Relaxed structures from a DFT study of Ru(chd)(CO)3 adsorbed on Al-terminated RuAl(100) precovered with 14.9 Al per nm²

They can include metastable forms and reference structures, such as a clean host or a free molecule. Learned potentials proposed many of the starting structures, and made any amorphous part.

A slab (Al96C9H8O3Ru55), relaxed in rev-vdW-DF2 with the first 72 atoms held:
171
Lattice="12.6974 0 0 0 12.6974 0 0 0 30" pbc="T T F"
Al 0 0 6
Al 4.233 0 6
Al 8.465 0 6
Al 2.116 2.116 6
Al 6.349 2.116 6
Al 10.581 2.116 6
Al 0 4.233 6
Al 4.233 4.233 6
Al 8.465 4.233 6
Al 2.116 6.349 6
Al 6.349 6.349 6
Al 10.581 6.349 6
Al 0 8.465 6
Al 4.233 8.465 6
Al 8.465 8.465 6
Al 2.116 10.581 6
Al 6.349 10.581 6
Al 10.581 10.581 6
Ru 2.116 0 7.496
Ru 6.349 0 7.496
Ru 10.581 0 7.496
Ru 0 2.116 7.496
Ru 4.233 2.116 7.496
Ru 8.465 2.116 7.496
Ru 2.116 4.233 7.496
Ru 6.349 4.233 7.496
Ru 10.581 4.233 7.496
Ru 0 6.349 7.496
Ru 4.233 6.349 7.496
Ru 8.465 6.349 7.496
Ru 2.116 8.465 7.496
Ru 6.349 8.465 7.496
Ru 10.581 8.465 7.496
Ru 0 10.581 7.496
Ru 4.233 10.581 7.496
Ru 8.465 10.581 7.496
Al 0 0 8.993
Al 4.233 0 8.993
Al 8.465 0 8.993
Al 2.116 2.116 8.993
Al 6.349 2.116 8.993
Al 10.581 2.116 8.993
Al 0 4.233 8.993
Al 4.233 4.233 8.993
Al 8.465 4.233 8.993
Al 2.116 6.349 8.993
Al 6.349 6.349 8.993
Al 10.581 6.349 8.993
Al 0 8.465 8.993
Al 4.233 8.465 8.993
Al 8.465 8.465 8.993
Al 2.116 10.581 8.993
Al 6.349 10.581 8.993
Al 10.581 10.581 8.993
Ru 2.116 0 10.489
Ru 6.349 0 10.489
Ru 10.581 0 10.489
Ru 0 2.116 10.489
Ru 4.233 2.116 10.489
Ru 8.465 2.116 10.489
Ru 2.116 4.233 10.489
Ru 6.349 4.233 10.489
Ru 10.581 4.233 10.489
Ru 0 6.349 10.489
Ru 4.233 6.349 10.489
Ru 8.465 6.349 10.489
Ru 2.116 8.465 10.489
Ru 6.349 8.465 10.489
Ru 10.581 8.465 10.489
Ru 0 10.581 10.489
Ru 4.233 10.581 10.489
Ru 8.465 10.581 10.489
Al 4.213 0.031 11.942
Al 10.585 2.089 11.939
Al 0.024 4.217 11.932
Al 8.446 4.251 11.949
Al 2.14 6.334 11.941
Al 10.559 6.367 11.944
Al 4.25 8.449 11.941
Al 2.082 10.593 11.947
Al 6.366 10.562 11.941
Al 2.138 2.128 11.968
Al 6.326 2.144 11.953
Al 4.242 4.23 11.987
Al 6.352 6.345 11.983
Al 8.466 8.465 11.981
Al 12.675 8.488 11.951
Al 10.585 10.585 11.998
Al 8.493 12.677 11.952
Al 12.678 12.665 11.977
Ru 6.336 0.003 13.426
Ru 8.474 2.114 13.442
Ru 10.601 4.221 13.437
Ru 0.002 6.323 13.429
Ru 2.116 8.467 13.44
Ru 4.215 10.597 13.432
Ru 2.089 0.018 13.502
Ru 0.007 2.093 13.459
Ru 2.128 4.231 13.55
Ru 10.602 0.002 13.624
Ru 4.214 2.122 13.615
Ru 6.349 4.237 13.592
Ru 4.245 6.352 13.563
Ru 8.46 6.352 13.569
Ru 6.355 8.465 13.553
Ru 10.567 8.464 13.564
Ru 8.465 10.581 13.571
Ru 12.688 10.58 13.628
Al 0.037 8.369 14.739
Al 4.192 8.531 14.744
Al 6.282 10.632 14.745
Al 8.403 0.046 14.758
Al 6.408 2.063 14.761
Al 10.589 2.173 14.772
Al 8.537 4.183 14.756
Al 12.678 4.212 14.764
Al 10.634 6.287 14.751
Al 2.075 6.391 14.75
Al 2.167 10.586 14.777
Al 4.232 12.651 14.764
Al 0.036 0.031 14.949
Al 2.049 2.114 14.886
Al 4.237 4.262 14.907
Al 6.352 6.366 14.914
Al 8.457 8.464 14.911
Al 10.548 10.569 14.934
Al 4.328 2.019 16.535
Al 0.117 10.302 16.53
Al 10.415 0.2 16.639
Al 6.543 4.087 16.63
Al 2.034 4.386 16.582
Al 8.623 6.182 16.623
Al 4.086 6.593 16.64
Al 10.743 8.238 16.628
Al 2.12 8.469 16.633
Al 6.172 8.654 16.641
Al 8.228 10.755 16.645
Al 6.311 0.026 16.655
Al 8.469 2.121 16.67
Al 10.618 4.193 16.71
Al 0.022 6.296 16.688
Al 4.189 10.639 16.704
Al 12.65 2.272 16.827
Al 2.253 12.68 16.849
Al 4.309 4.351 18.098
Al 6.375 6.386 18.132
Al 8.442 8.445 18.116
Al 10.459 10.463 18.096
Al 12.429 12.213 18.189
O 0.852 2.078 18.447
C 1.33 0.599 18.612
Al 2.686 2.326 18.626
C 4.457 0.565 20.043
O 5.617 0.627 19.967
O 2.525 10.151 20.143
C 2.556 11.304 20.248
Ru 2.612 0.497 20.425
H 1.607 3.379 20.461
C 2.047 2.589 21.088
H 0.034 1.624 21.206
C 1.072 1.612 21.543
H 3.861 3.658 21.537
C 3.074 3.112 22.081
C 1.582 0.595 22.383
C 2.996 0.643 22.617
H 4.754 1.869 22.718
H 2.581 3.851 22.736
H 0.951 12.463 22.71
C 3.676 1.967 22.916
H 3.441 12.469 23.105
H 3.582 2.187 23.995

A slab (Al96C9H8O3Ru55), relaxed in rev-vdW-DF2 with the first 72 atoms held:
171
Lattice="12.6974 0 0 0 12.6974 0 0 0 30" pbc="T T F"
Al 0 0 6
Al 4.233 0 6
Al 8.465 0 6
Al 2.116 2.116 6
Al 6.349 2.116 6
Al 10.581 2.116 6
Al 0 4.233 6
Al 4.233 4.233 6
Al 8.465 4.233 6
Al 2.116 6.349 6
Al 6.349 6.349 6
Al 10.581 6.349 6
Al 0 8.465 6
Al 4.233 8.465 6
Al 8.465 8.465 6
Al 2.116 10.581 6
Al 6.349 10.581 6
Al 10.581 10.581 6
Ru 2.116 0 7.496
Ru 6.349 0 7.496
Ru 10.581 0 7.496
Ru 0 2.116 7.496
Ru 4.233 2.116 7.496
Ru 8.465 2.116 7.496
Ru 2.116 4.233 7.496
Ru 6.349 4.233 7.496
Ru 10.581 4.233 7.496
Ru 0 6.349 7.496
Ru 4.233 6.349 7.496
Ru 8.465 6.349 7.496
Ru 2.116 8.465 7.496
Ru 6.349 8.465 7.496
Ru 10.581 8.465 7.496
Ru 0 10.581 7.496
Ru 4.233 10.581 7.496
Ru 8.465 10.581 7.496
Al 0 0 8.993
Al 4.233 0 8.993
Al 8.465 0 8.993
Al 2.116 2.116 8.993
Al 6.349 2.116 8.993
Al 10.581 2.116 8.993
Al 0 4.233 8.993
Al 4.233 4.233 8.993
Al 8.465 4.233 8.993
Al 2.116 6.349 8.993
Al 6.349 6.349 8.993
Al 10.581 6.349 8.993
Al 0 8.465 8.993
Al 4.233 8.465 8.993
Al 8.465 8.465 8.993
Al 2.116 10.581 8.993
Al 6.349 10.581 8.993
Al 10.581 10.581 8.993
Ru 2.116 0 10.489
Ru 6.349 0 10.489
Ru 10.581 0 10.489
Ru 0 2.116 10.489
Ru 4.233 2.116 10.489
Ru 8.465 2.116 10.489
Ru 2.116 4.233 10.489
Ru 6.349 4.233 10.489
Ru 10.581 4.233 10.489
Ru 0 6.349 10.489
Ru 4.233 6.349 10.489
Ru 8.465 6.349 10.489
Ru 2.116 8.465 10.489
Ru 6.349 8.465 10.489
Ru 10.581 8.465 10.489
Ru 0 10.581 10.489
Ru 4.233 10.581 10.489
Ru 8.465 10.581 10.489
Al 4.212 0.031 11.942
Al 10.585 2.089 11.939
Al 0.024 4.217 11.932
Al 8.446 4.252 11.949
Al 2.14 6.334 11.941
Al 10.559 6.367 11.944
Al 4.25 8.449 11.941
Al 2.082 10.594 11.947
Al 6.366 10.563 11.941
Al 2.137 2.128 11.968
Al 6.325 2.144 11.953
Al 4.242 4.23 11.987
Al 6.352 6.345 11.983
Al 8.465 8.465 11.981
Al 12.675 8.488 11.951
Al 10.585 10.585 11.998
Al 8.492 12.677 11.952
Al 12.678 12.665 11.977
Ru 6.336 0.003 13.426
Ru 8.474 2.114 13.441
Ru 10.6 4.221 13.437
Ru 0.002 6.324 13.428
Ru 2.116 8.467 13.439
Ru 4.215 10.598 13.432
Ru 2.089 0.018 13.503
Ru 0.007 2.093 13.46
Ru 2.127 4.231 13.549
Ru 10.602 0.002 13.624
Ru 4.214 2.123 13.615
Ru 6.349 4.237 13.591
Ru 4.244 6.352 13.563
Ru 8.459 6.352 13.569
Ru 6.354 8.466 13.553
Ru 10.567 8.464 13.564
Ru 8.464 10.581 13.571
Ru 12.688 10.58 13.628
Al 2.075 6.391 14.75
Al 0.037 8.369 14.739
Al 4.192 8.532 14.744
Al 6.281 10.632 14.746
Al 8.403 0.046 14.758
Al 6.407 2.064 14.761
Al 10.587 2.172 14.772
Al 8.536 4.183 14.756
Al 12.677 4.213 14.764
Al 10.634 6.287 14.751
Al 2.167 10.586 14.777
Al 4.232 12.651 14.764
Al 0.035 0.03 14.949
Al 2.05 2.115 14.886
Al 4.237 4.263 14.906
Al 6.352 6.366 14.914
Al 8.456 8.465 14.911
Al 10.547 10.569 14.933
Al 4.328 2.02 16.536
Al 0.116 10.302 16.53
Al 10.413 0.199 16.638
Al 6.542 4.088 16.631
Al 2.034 4.388 16.581
Al 8.623 6.183 16.622
Al 4.085 6.592 16.64
Al 10.742 8.238 16.627
Al 2.12 8.469 16.633
Al 6.171 8.654 16.641
Al 8.227 10.755 16.645
Al 6.311 0.026 16.657
Al 8.467 2.12 16.67
Al 10.616 4.194 16.708
Al 0.021 6.297 16.688
Al 4.188 10.639 16.705
Al 12.643 2.271 16.82
Al 2.252 12.68 16.849
Al 4.307 4.351 18.099
Al 6.375 6.386 18.132
Al 8.442 8.445 18.116
Al 10.458 10.463 18.095
Al 12.428 12.212 18.188
O 0.845 2.08 18.44
C 1.325 0.603 18.609
Al 2.678 2.33 18.621
O 5.605 0.68 19.995
C 4.446 0.604 20.064
O 2.554 10.165 20.144
C 2.568 11.319 20.249
Ru 2.599 0.512 20.429
H 1.576 3.386 20.456
C 2.011 2.599 21.09
H 0.004 1.622 21.183
C 1.037 1.616 21.532
H 3.817 3.673 21.555
C 3.027 3.125 22.092
C 1.544 0.6 22.375
C 2.955 0.656 22.624
H 2.526 3.865 22.742
H 0.914 12.463 22.693
H 4.705 1.892 22.751
C 3.624 1.984 22.934
H 3.399 12.484 23.116
H 3.512 2.201 24.012

A slab (Al96C9H8O3Ru55), relaxed in rev-vdW-DF2 with the first 72 atoms held:
171
Lattice="12.6974 0 0 0 12.6974 0 0 0 30" pbc="T T F"
Al 0 0 6
Al 4.233 0 6
Al 8.465 0 6
Al 2.116 2.116 6
Al 6.349 2.116 6
Al 10.581 2.116 6
Al 0 4.233 6
Al 4.233 4.233 6
Al 8.465 4.233 6
Al 2.116 6.349 6
Al 6.349 6.349 6
Al 10.581 6.349 6
Al 0 8.465 6
Al 4.233 8.465 6
Al 8.465 8.465 6
Al 2.116 10.581 6
Al 6.349 10.581 6
Al 10.581 10.581 6
Ru 2.116 0 7.496
Ru 6.349 0 7.496
Ru 10.581 0 7.496
Ru 0 2.116 7.496
Ru 4.233 2.116 7.496
Ru 8.465 2.116 7.496
Ru 2.116 4.233 7.496
Ru 6.349 4.233 7.496
Ru 10.581 4.233 7.496
Ru 0 6.349 7.496
Ru 4.233 6.349 7.496
Ru 8.465 6.349 7.496
Ru 2.116 8.465 7.496
Ru 6.349 8.465 7.496
Ru 10.581 8.465 7.496
Ru 0 10.581 7.496
Ru 4.233 10.581 7.496
Ru 8.465 10.581 7.496
Al 0 0 8.993
Al 4.233 0 8.993
Al 8.465 0 8.993
Al 2.116 2.116 8.993
Al 6.349 2.116 8.993
Al 10.581 2.116 8.993
Al 0 4.233 8.993
Al 4.233 4.233 8.993
Al 8.465 4.233 8.993
Al 2.116 6.349 8.993
Al 6.349 6.349 8.993
Al 10.581 6.349 8.993
Al 0 8.465 8.993
Al 4.233 8.465 8.993
Al 8.465 8.465 8.993
Al 2.116 10.581 8.993
Al 6.349 10.581 8.993
Al 10.581 10.581 8.993
Ru 2.116 0 10.489
Ru 6.349 0 10.489
Ru 10.581 0 10.489
Ru 0 2.116 10.489
Ru 4.233 2.116 10.489
Ru 8.465 2.116 10.489
Ru 2.116 4.233 10.489
Ru 6.349 4.233 10.489
Ru 10.581 4.233 10.489
Ru 0 6.349 10.489
Ru 4.233 6.349 10.489
Ru 8.465 6.349 10.489
Ru 2.116 8.465 10.489
Ru 6.349 8.465 10.489
Ru 10.581 8.465 10.489
Ru 0 10.581 10.489
Ru 4.233 10.581 10.489
Ru 8.465 10.581 10.489
Al 4.215 0.026 11.938
Al 6.33 2.131 11.937
Al 0.026 4.211 11.938
Al 8.447 4.25 11.935
Al 2.132 6.33 11.936
Al 10.555 6.375 11.939
Al 4.251 8.447 11.936
Al 6.373 10.556 11.94
Al 2.12 2.122 11.983
Al 10.606 2.078 11.952
Al 4.227 4.227 11.974
Al 6.351 6.352 11.973
Al 8.464 8.463 11.985
Al 12.67 8.502 11.954
Al 2.079 10.605 11.95
Al 10.59 10.59 12.006
Al 8.501 12.672 11.955
Al 12.686 12.687 12
Ru 8.474 2.106 13.431
Ru 10.582 4.232 13.413
Ru 12.694 6.351 13.416
Ru 2.108 8.476 13.428
Ru 4.232 10.582 13.415
Ru 6.352 12.694 13.424
Ru 2.122 0.013 13.547
Ru 6.346 4.232 13.526
Ru 4.232 6.346 13.527
Ru 0.013 2.119 13.559
Ru 4.233 2.123 13.573
Ru 2.123 4.236 13.572
Ru 8.452 6.345 13.563
Ru 6.346 8.452 13.565
Ru 10.569 8.465 13.577
Ru 8.464 10.571 13.567
Ru 12.688 10.59 13.676
Ru 10.591 12.688 13.678
Al 6.408 2.077 14.742
Al 8.504 4.175 14.741
Al 12.646 4.288 14.747
Al 10.624 6.29 14.745
Al 2.075 6.411 14.741
Al 4.175 8.503 14.743
Al 6.292 10.623 14.748
Al 4.284 12.646 14.749
Al 8.39 0.033 14.785
Al 10.546 2.201 14.767
Al 0.038 8.384 14.777
Al 2.201 10.552 14.769
Al 0.055 0.047 14.91
Al 2.126 2.124 14.915
Al 4.252 4.251 14.881
Al 6.326 6.325 14.881
Al 8.448 8.454 14.908
Al 10.533 10.541 14.945
Al 10.457 0.21 16.619
Al 4.402 1.994 16.57
Al 6.505 4.064 16.648
Al 1.993 4.412 16.564
Al 8.583 6.183 16.575
Al 4.065 6.505 16.645
Al 6.189 8.576 16.569
Al 0.192 10.449 16.588
Al 6.335 0.017 16.676
Al 8.464 2.119 16.686
Al 12.574 2.31 16.662
Al 10.573 4.244 16.678
Al 0.009 6.339 16.683
Al 10.677 8.218 16.677
Al 2.116 8.467 16.688
Al 4.244 10.561 16.693
Al 8.191 10.684 16.721
Al 2.343 12.567 16.701
Al 10.553 10.576 17.96
Al 0.053 0.016 18.135
Al 2.189 2.213 18.07
Al 4.224 4.227 18.131
Al 6.34 6.339 18.117
Al 8.365 8.361 18.154
H 0.393 9.969 19.71
C 10.851 10.477 19.93
O 11.289 2.547 19.974
C 11.808 1.533 20.194
H 10.263 9.577 20.236
H 9.677 12.358 20.335
C 12.296 10.344 20.365
C 1.75 0.009 20.719
O 2.903 12.672 20.741
C 10.456 11.714 20.765
Ru 12.499 12.567 20.793
C 12.509 10.449 21.747
H 0.798 10.207 22.155
H 9.205 10.648 22.17
C 10.14 11.241 22.176
C 12.466 0.392 22.641
H 11.008 9.3 22.715
C 11.316 10.362 22.681
H 9.972 12.09 22.857
O 12.516 0.787 23.723
H 11.606 10.629 23.707

A slab (Al96C9H8O3Ru55), relaxed in rev-vdW-DF2 with the first 72 atoms held:
171
Lattice="12.6974 0 0 0 12.6974 0 0 0 30" pbc="T T F"
Al 0 0 6
Al 4.233 0 6
Al 8.465 0 6
Al 2.116 2.116 6
Al 6.349 2.116 6
Al 10.581 2.116 6
Al 0 4.233 6
Al 4.233 4.233 6
Al 8.465 4.233 6
Al 2.116 6.349 6
Al 6.349 6.349 6
Al 10.581 6.349 6
Al 0 8.465 6
Al 4.233 8.465 6
Al 8.465 8.465 6
Al 2.116 10.581 6
Al 6.349 10.581 6
Al 10.581 10.581 6
Ru 2.116 0 7.496
Ru 6.349 0 7.496
Ru 10.581 0 7.496
Ru 0 2.116 7.496
Ru 4.233 2.116 7.496
Ru 8.465 2.116 7.496
Ru 2.116 4.233 7.496
Ru 6.349 4.233 7.496
Ru 10.581 4.233 7.496
Ru 0 6.349 7.496
Ru 4.233 6.349 7.496
Ru 8.465 6.349 7.496
Ru 2.116 8.465 7.496
Ru 6.349 8.465 7.496
Ru 10.581 8.465 7.496
Ru 0 10.581 7.496
Ru 4.233 10.581 7.496
Ru 8.465 10.581 7.496
Al 0 0 8.993
Al 4.233 0 8.993
Al 8.465 0 8.993
Al 2.116 2.116 8.993
Al 6.349 2.116 8.993
Al 10.581 2.116 8.993
Al 0 4.233 8.993
Al 4.233 4.233 8.993
Al 8.465 4.233 8.993
Al 2.116 6.349 8.993
Al 6.349 6.349 8.993
Al 10.581 6.349 8.993
Al 0 8.465 8.993
Al 4.233 8.465 8.993
Al 8.465 8.465 8.993
Al 2.116 10.581 8.993
Al 6.349 10.581 8.993
Al 10.581 10.581 8.993
Ru 2.116 0 10.489
Ru 6.349 0 10.489
Ru 10.581 0 10.489
Ru 0 2.116 10.489
Ru 4.233 2.116 10.489
Ru 8.465 2.116 10.489
Ru 2.116 4.233 10.489
Ru 6.349 4.233 10.489
Ru 10.581 4.233 10.489
Ru 0 6.349 10.489
Ru 4.233 6.349 10.489
Ru 8.465 6.349 10.489
Ru 2.116 8.465 10.489
Ru 6.349 8.465 10.489
Ru 10.581 8.465 10.489
Ru 0 10.581 10.489
Ru 4.233 10.581 10.489
Ru 8.465 10.581 10.489
Al 4.22 0.022 11.942
Al 6.322 2.123 11.938
Al 10.597 2.099 11.932
Al 8.455 4.255 11.928
Al 4.266 8.447 11.934
Al 2.094 10.599 11.928
Al 6.364 10.561 11.945
Al 8.48 12.685 11.939
Al 2.129 2.146 11.999
Al 0.044 4.242 11.976
Al 4.192 4.207 11.99
Al 2.11 6.294 11.973
Al 6.351 6.368 11.954
Al 10.589 6.377 11.957
Al 8.469 8.467 11.984
Al 12.662 8.463 11.96
Al 10.582 10.578 11.98
Al 12.69 12.692 11.966
Ru 6.344 0.011 13.443
Ru 8.463 2.135 13.433
Ru 10.572 4.234 13.425
Ru 2.125 8.455 13.378
Ru 4.225 10.555 13.441
Ru 0.014 2.111 13.515
Ru 6.331 4.246 13.464
Ru 4.241 6.327 13.473
Ru 8.414 6.355 13.543
Ru 8.464 10.588 13.54
Ru 2.107 12.681 13.507
Ru 10.587 0.01 13.559
Ru 4.23 2.134 13.613
Ru 0.058 6.348 13.594
Ru 6.344 8.442 13.591
Ru 10.588 8.475 13.599
Ru 12.685 10.596 13.58
Ru 2.151 4.271 13.838
Al 8.423 0.059 14.743
Al 10.542 6.293 14.699
Al 2.153 10.507 14.732
Al 6.312 10.62 14.736
Al 4.251 12.628 14.721
Al 6.412 2.133 14.762
Al 10.547 2.169 14.752
Al 8.452 4.201 14.757
Al 12.594 4.206 14.782
Al 4.17 8.445 14.774
Al 0.096 8.466 14.788
Al 0.008 0.027 14.891
Al 2.091 2.014 14.895
Al 6.283 6.303 14.912
Al 2.245 6.54 14.944
Al 8.458 8.486 14.885
Al 10.55 10.611 14.9
Al 4.345 4.276 14.99
Al 12.459 6.357 16.485
Al 4.249 10.526 16.52
Al 6.346 0.011 16.577
Al 10.393 0.198 16.649
Al 4.38 1.863 16.561
Al 2.046 4.195 16.593
Al 10.539 4.267 16.633
Al 8.574 6.217 16.577
Al 10.716 8.341 16.558
Al 6.178 8.549 16.58
Al 0.082 10.492 16.586
Al 8.456 2.147 16.677
Al 12.533 2.284 16.68
Al 8.261 10.803 16.657
Al 2.287 12.452 16.669
Al 2.061 8.726 16.913
Al 6.503 4.102 16.982
C 2.293 6.751 17.157
Al 4.223 6.248 17.33
O 1.237 5.713 17.394
Al 2.1 1.974 18.145
Al 8.487 8.534 18.07
Al 12.663 0.002 18.156
Al 10.537 10.619 18.152
Al 4.158 3.755 18.348
Al 6.646 6.53 18.366
H 12.343 7.872 18.847
C 3.822 9.119 19.334
Ru 2.525 7.763 19.406
O 4.586 9.97 19.558
H 0.496 5.652 19.683
C 0.318 7.798 19.708
H 0.674 9.964 19.902
C 0.763 6.556 20.238
C 3.677 6.534 20.31
C 0.906 8.964 20.276
O 4.261 5.95 21.126
C 1.878 8.688 21.298
H 2.475 9.538 21.643
C 0.945 6.391 21.733
H 1.557 5.5 21.935
H 12.652 6.191 22.18
C 1.579 7.647 22.358
H 2.507 7.389 22.888
H 0.908 8.097 23.111
